Relaxed crystal structures

CsBrF6 (R-3), relaxed in r2SCAN+rVV10:
{"group": "R-3", "cell": {"a": 7.74, "c": 7.855}, "sites": [["Cs", "3a", 0, 0, 0], ["Br", "3b", 0, 0, 0.5], ["F", "18f", 0.1697, 0.2158, 0.6401]]}

CaHfBr6 (R-3), relaxed in r2SCAN+rVV10:
{"group": "R-3", "cell": {"a": 6.747, "c": 18.698}, "sites": [["Ca", "3a", 0, 0, 0], ["Hf", "3b", 0, 0, 0.5], ["Br", "18f", 0.0245, 0.3407, 0.2462]]}

KTaCl6 (R-3), relaxed in r2SCAN+rVV10:
{"group": "R-3", "cell": {"a": 6.571, "c": 18.239}, "sites": [["K", "3a", 0, 0, 0], ["Ta", "3b", 0, 0, 0.5], ["Cl", "18f", 0.0756, 0.3464, 0.2407]]}

PbHfBr6 (R-3), relaxed in r2SCAN+rVV10:
{"group": "R-3", "cell": {"a": 6.835, "c": 18.938}, "sites": [["Pb", "3a", 0, 0, 0], ["Hf", "3b", 0, 0, 0.5], ["Br", "18f", 0.0368, 0.337, 0.2448]]}

CsTaCl6 (R-3), relaxed in r2SCAN+rVV10:
{"group": "R-3", "cell": {"a": 9.412, "c": 8.83}, "sites": [["Cs", "3a", 0, 0, 0], ["Ta", "3b", 0, 0, 0.5], ["Cl", "18f", 0.1727, 0.2249, 0.6551]]}

TlTaCl6 (R-3), relaxed in r2SCAN+rVV10:
{"group": "R-3", "cell": {"a": 9.277, "c": 8.387}, "sites": [["Tl", "3a", 0, 0, 0], ["Ta", "3b", 0, 0, 0.5], ["Cl", "18f", 0.1715, 0.2285, 0.6641]]}

TlTaCl6 (C2/c), relaxed in r2SCAN+rVV10:
{"group": "C2/c", "cell": {"a": 11.708, "b": 6.103, "c": 11.787, "beta": 101.2}, "sites": [["Tl", "4e", 0, 0.4151, 0.25], ["Ta", "4c", 0.25, 0.25, 0], ["Cl", "8f", 0.1453, 0.5654, 0.0332], ["Cl", "8f", 0.2121, 0.0909, 0.1709], ["Cl", "8f", 0.0768, 0.0983, 0.8936]]}

TlTaCl6 (P-1), relaxed in r2SCAN+rVV10:
{"group": "P-1", "cell": {"a": 6.409, "b": 6.691, "c": 15.54, "alpha": 85.34, "beta": 78.56, "gamma": 87.43}, "sites": [["Tl", "1a", 0, 0, 0], ["Tl", "2i", 0.4473, 0.3571, 0.2686], ["Ta", "1e", 0.5, 0.5, 0], ["Ta", "2i", 0.1908, 0.1774, 0.6467], ["Cl", "2i", 0.0528, 0.4837, 0.7056], ["Cl", "2i", 0.0935, 0.2622, 0.5135], ["Cl", "2i", 0.1352, 0.9756, 0.2966], ["Cl", "2i", 0.2226, 0.5307, 0.9193], ["Cl", "2i", 0.2912, 0.075, 0.7879], ["Cl", "2i", 0.3532, 0.2051, 0.0787], ["Cl", "2i", 0.2974, 0.693, 0.1078], ["Cl", "2i", 0.3479, 0.8775, 0.5938], ["Cl", "2i", 0.4785, 0.6675, 0.3997]]}
